Relaxed structures from a DFT study of interstitial F in amorphous In-Ga-Zn oxide (In:Ga:Zn = 4:2:3)

They can include metastable forms and reference structures, such as a clean host or a free molecule. Learned potentials proposed many of the starting structures, and made any amorphous part.

A periodic cell (FGa16In32O96Zn24, charge -1), relaxed in r2SCAN:
169
Lattice="12.9624 0 0 0 12.9624 0 0 0 12.9624" pbc="T T T"
Zn 4.808 4.274 0.184
O 2.337 10.068 0.22
In 1.129 5.639 0.296
Zn 1.55 11.876 0.631
Zn 2.713 1.702 0.689
Zn 5.03 11.702 0.74
O 9.526 12.3 0.673
O 12.636 11.963 0.765
O 9.754 5.124 0.948
Ga 9.548 1.14 1.032
In 5.888 1.713 1.136
O 7.624 7.541 1.14
O 3.173 12.644 1.123
O 12.911 4.094 1.185
O 12.428 9.024 1.216
In 9.765 7.308 1.326
O 4.073 7.44 1.27
Zn 5.903 6.693 1.417
In 7.487 9.606 1.356
In 10.996 10.761 1.355
O 11.215 1.694 1.505
O 6.212 3.713 1.469
Zn 3.488 9.313 1.628
O 0.968 1.736 1.698
O 5.3 10.02 1.808
Zn 11.224 4.727 2.022
O 9.573 9.371 2.105
O 1.163 6.424 2.172
O 5.643 12.882 2.199
O 8.196 1.299 2.282
O 3.874 2.025 2.261
F 3.818 4.768 2.526
In 12.628 0.26 2.563
O 11.18 6.727 2.733
Ga 0.401 3.138 2.935
In 3.054 6.734 2.969
In 0.004 7.971 2.985
Zn 7.415 12.628 2.984
O 2.218 8.836 3.082
In 3.515 12.953 3.149
Ga 6.314 4.187 3.231
O 6.167 6.016 3.219
O 7.557 10.727 3.209
O 11.148 11.901 3.178
Ga 3.495 3.026 3.735
O 11.825 4.019 3.724
O 1.362 12.191 3.779
O 1.824 3.782 3.986
O 7.902 3.765 4.019
Zn 9.078 9.725 4.048
In 5.666 10.232 3.999
Zn 8.598 1.926 4.074
O 12.948 1.681 4.156
Zn 1.941 10.34 4.334
O 3.875 11.211 4.343
O 12.415 9.396 4.393
O 5.175 3.353 4.482
Zn 11.213 5.8 4.462
O 5.165 8.261 4.538
Ga 6.621 7.132 4.576
O 8.224 8.048 4.654
O 7.295 0.527 4.833
O 3.402 1.34 4.783
O 2.901 6.362 4.969
O 12.921 6.63 5.005
In 11.729 11.289 5.069
Zn 11.55 2.513 5.205
In 1.343 0.59 5.523
In 1.279 5.114 5.525
In 5.6 1.578 5.593
O 9.697 2.233 5.62
O 9.673 10.832 5.598
O 9.885 5.577 5.787
O 6.371 10.884 5.892
Zn 7.991 11.94 5.933
In 8.164 4.276 5.965
In 3.576 8.039 5.981
O 1.839 9.281 6.075
O 6.942 6.128 6.156
In 12.898 8.342 6.232
O 12.335 12.958 6.153
Zn 4.187 11.399 6.352
O 12.549 3.739 6.528
In 8.912 7.342 6.547
O 2.356 12.091 6.849
O 4.87 0.227 6.969
O 6.91 2.679 6.969
O 10.882 7.901 7.047
O 12.353 10.288 7.007
O 1.848 1.813 7.154
Zn 10.96 4.584 7.231
O 4.308 9.594 7.189
O 1.891 4.729 7.476
O 4.342 6.756 7.534
Zn 6.378 9.836 7.533
In 8.961 1.844 7.638
O 8.36 9.216 7.579
In 10.339 9.942 7.603
Ga 0.883 3.193 7.831
O 9.174 3.945 7.769
O 8.009 12.851 7.838
Zn 3.213 0.689 7.938
In 1.23 10.76 7.926
Ga 6.276 6.426 7.958
Zn 11.818 12.928 8.009
O 0.295 7.668 8.275
O 10.745 1.489 8.534
O 8.205 6.544 8.485
Zn 6.043 12.754 8.456
O 5.747 4.769 8.714
In 3.547 5.182 8.675
O 6.174 8.146 8.718
O 10.521 11.621 8.742
Ga 6.418 3.053 8.788
Ga 11.498 7.291 8.829
O 11.034 5.487 8.956
In 4.139 8.579 9.05
O 5.772 10.983 9.107
O 0.239 12.215 9.239
O 5.608 1.507 9.318
Ga 8.877 12.078 9.298
Zn 8.982 4.98 9.42
O 0.309 2.675 9.469
O 2.232 9.671 9.466
In 8.241 8.447 9.599
O 10.402 8.689 9.563
O 8.007 2.675 9.739
O 3.144 0.269 9.821
O 3.279 3.526 9.828
O 3.117 6.867 10.01
Zn 11.387 2.231 10.116
In 1.153 7.79 10.202
In 1.215 0.921 10.327
O 8.283 10.633 10.291
Zn 12.028 5.13 10.629
O 12.153 7.138 10.71
O 8.956 0.098 10.871
In 4.69 0.975 11.093
In 6.207 10.268 11.056
In 2.989 10.852 11.129
O 4.337 9.09 11.17
Ga 7.994 1.639 11.26
Ga 2.273 3.842 11.266
O 0.835 5.005 11.278
O 8.548 5.182 11.274
O 7.143 8.353 11.313
O 12.912 9.557 11.346
In 12.329 11.717 11.292
O 12.16 0.892 11.378
Ga 11.112 8.732 11.356
O 11.178 3.615 11.557
O 1.448 12.138 11.636
O 4.746 11.821 11.78
O 1.603 2.272 12.029
O 10.623 10.603 11.979
Ga 8.925 11.513 12.023
Zn 7.533 6.657 12.066
In 3.879 7.084 12.069
O 6.566 1.018 12.195
O 1.669 7.545 12.331
O 9.919 7.836 12.348
Ga 9.552 4.147 12.394
O 5.662 5.983 12.52
O 4.328 2.362 12.611
O 3.067 4.984 12.607
O 8.976 2.381 12.662
O 7.289 10.938 12.79
In 12.564 2.322 12.937
Ga 0.802 9.073 12.96

A periodic cell (FGa16In32O96Zn24, charge -1), relaxed in HSE06:
169
Lattice="12.9624 0 0 0 12.9624 0 0 0 12.9624" pbc="T T T"
Ga 0.804 9.058 0
Zn 4.801 4.274 0.175
O 2.342 10.051 0.216
In 1.135 5.634 0.3
Zn 1.561 11.856 0.629
Zn 2.7 1.698 0.692
Zn 5.024 11.703 0.739
O 9.538 12.29 0.658
O 12.644 11.956 0.762
O 9.757 5.13 0.944
Ga 9.556 1.129 1.029
In 5.846 1.719 1.12
O 7.618 7.568 1.133
O 3.172 12.637 1.138
O 12.921 4.094 1.192
O 12.446 9.047 1.231
In 9.75 7.312 1.324
O 4.061 7.432 1.272
Zn 5.901 6.709 1.425
In 7.492 9.624 1.362
In 10.999 10.763 1.352
O 11.227 1.676 1.485
O 6.188 3.699 1.484
Zn 3.498 9.306 1.632
O 0.956 1.736 1.704
O 5.306 10.025 1.815
Zn 11.242 4.754 2.011
O 9.571 9.381 2.095
O 1.141 6.452 2.153
O 5.643 12.903 2.18
O 8.245 1.281 2.304
O 3.856 2.027 2.262
F 3.801 4.787 2.543
In 12.629 0.259 2.558
O 11.165 6.74 2.735
Ga 0.391 3.129 2.944
In 3.019 6.744 2.959
In 12.945 7.981 2.985
Zn 7.399 12.642 2.987
O 2.218 8.836 3.073
Ga 6.301 4.184 3.242
O 6.194 6.014 3.218
O 7.546 10.728 3.21
O 11.189 11.877 3.173
In 3.513 12.952 3.151
Ga 3.482 3.01 3.744
O 11.819 4.019 3.717
O 1.379 12.194 3.775
O 1.815 3.775 3.995
O 7.876 3.756 4.047
Zn 9.066 9.716 4.048
In 5.671 10.228 4.009
Zn 8.596 1.928 4.091
O 12.932 1.668 4.157
Zn 1.958 10.334 4.336
O 3.893 11.216 4.338
O 12.418 9.38 4.41
O 5.16 3.342 4.484
Zn 11.221 5.801 4.467
Ga 6.632 7.124 4.582
O 5.189 8.266 4.56
O 8.233 8.035 4.667
O 7.28 0.531 4.837
O 3.403 1.328 4.775
O 2.898 6.381 4.955
O 12.93 6.621 5.02
In 11.729 11.269 5.069
Zn 11.548 2.54 5.203
In 1.335 0.571 5.514
In 1.299 5.122 5.523
In 5.605 1.586 5.6
O 9.698 2.233 5.638
O 9.682 10.827 5.589
O 9.881 5.575 5.79
O 6.375 10.881 5.893
Zn 7.988 11.947 5.941
In 8.165 4.278 5.976
In 3.588 8.037 5.981
O 1.854 9.261 6.06
O 6.945 6.122 6.159
In 12.92 8.336 6.238
O 12.358 12.908 6.155
Zn 4.18 11.399 6.355
O 12.541 3.747 6.539
In 8.921 7.335 6.551
O 2.348 12.08 6.861
O 4.864 0.238 6.962
O 6.907 2.683 6.973
O 10.888 7.897 7.045
O 12.369 10.264 7.021
O 1.835 1.807 7.121
Zn 10.953 4.594 7.245
O 4.303 9.587 7.198
O 1.908 4.709 7.455
O 4.334 6.755 7.532
Zn 6.373 9.835 7.536
In 8.963 1.856 7.65
O 8.373 9.207 7.569
In 10.347 9.929 7.586
Ga 0.885 3.184 7.814
O 9.162 3.949 7.775
O 8.009 12.87 7.84
Zn 3.202 0.699 7.925
Ga 6.273 6.423 7.952
In 1.214 10.782 7.95
Zn 11.807 12.925 8.008
O 0.304 7.659 8.272
Zn 6.043 12.767 8.447
O 10.731 1.482 8.55
O 8.202 6.553 8.477
O 5.741 4.77 8.706
In 3.54 5.195 8.669
O 6.168 8.141 8.703
O 10.492 11.617 8.685
Ga 6.415 3.054 8.789
Ga 11.508 7.297 8.826
O 11.028 5.501 8.966
In 4.142 8.576 9.047
O 5.793 10.991 9.111
O 5.607 1.512 9.327
Ga 8.874 12.078 9.289
O 0.223 12.214 9.261
Zn 8.981 5.001 9.423
O 0.326 2.655 9.452
O 2.234 9.682 9.468
In 8.248 8.455 9.573
O 10.405 8.685 9.56
O 7.993 2.673 9.745
O 3.134 0.323 9.817
O 3.27 3.569 9.833
O 3.11 6.882 10.005
Zn 11.411 2.223 10.12
In 1.157 7.811 10.193
In 1.213 0.917 10.34
O 8.293 10.632 10.281
Zn 12.013 5.151 10.649
O 12.172 7.155 10.694
O 8.936 0.092 10.865
In 6.22 10.259 11.044
In 4.687 0.97 11.087
O 4.348 9.08 11.16
In 2.997 10.82 11.151
Ga 7.988 1.636 11.262
Ga 2.257 3.845 11.266
O 0.812 4.989 11.309
O 8.545 5.18 11.283
O 7.162 8.35 11.276
Ga 11.122 8.744 11.345
In 12.356 11.723 11.328
O 12.182 0.891 11.393
O 12.922 9.559 11.358
O 11.171 3.617 11.562
O 1.474 12.126 11.63
O 4.743 11.812 11.769
O 1.593 2.278 12.033
Zn 7.501 6.652 12.047
O 10.641 10.615 11.959
Ga 8.936 11.506 12.009
In 3.864 7.079 12.068
O 6.55 1.037 12.194
O 1.668 7.538 12.322
Ga 9.545 4.142 12.401
O 9.974 7.84 12.368
O 5.643 5.993 12.524
O 4.313 2.353 12.601
O 3.057 4.988 12.603
O 8.975 2.373 12.662
O 7.305 10.914 12.771
In 12.566 2.333 12.941
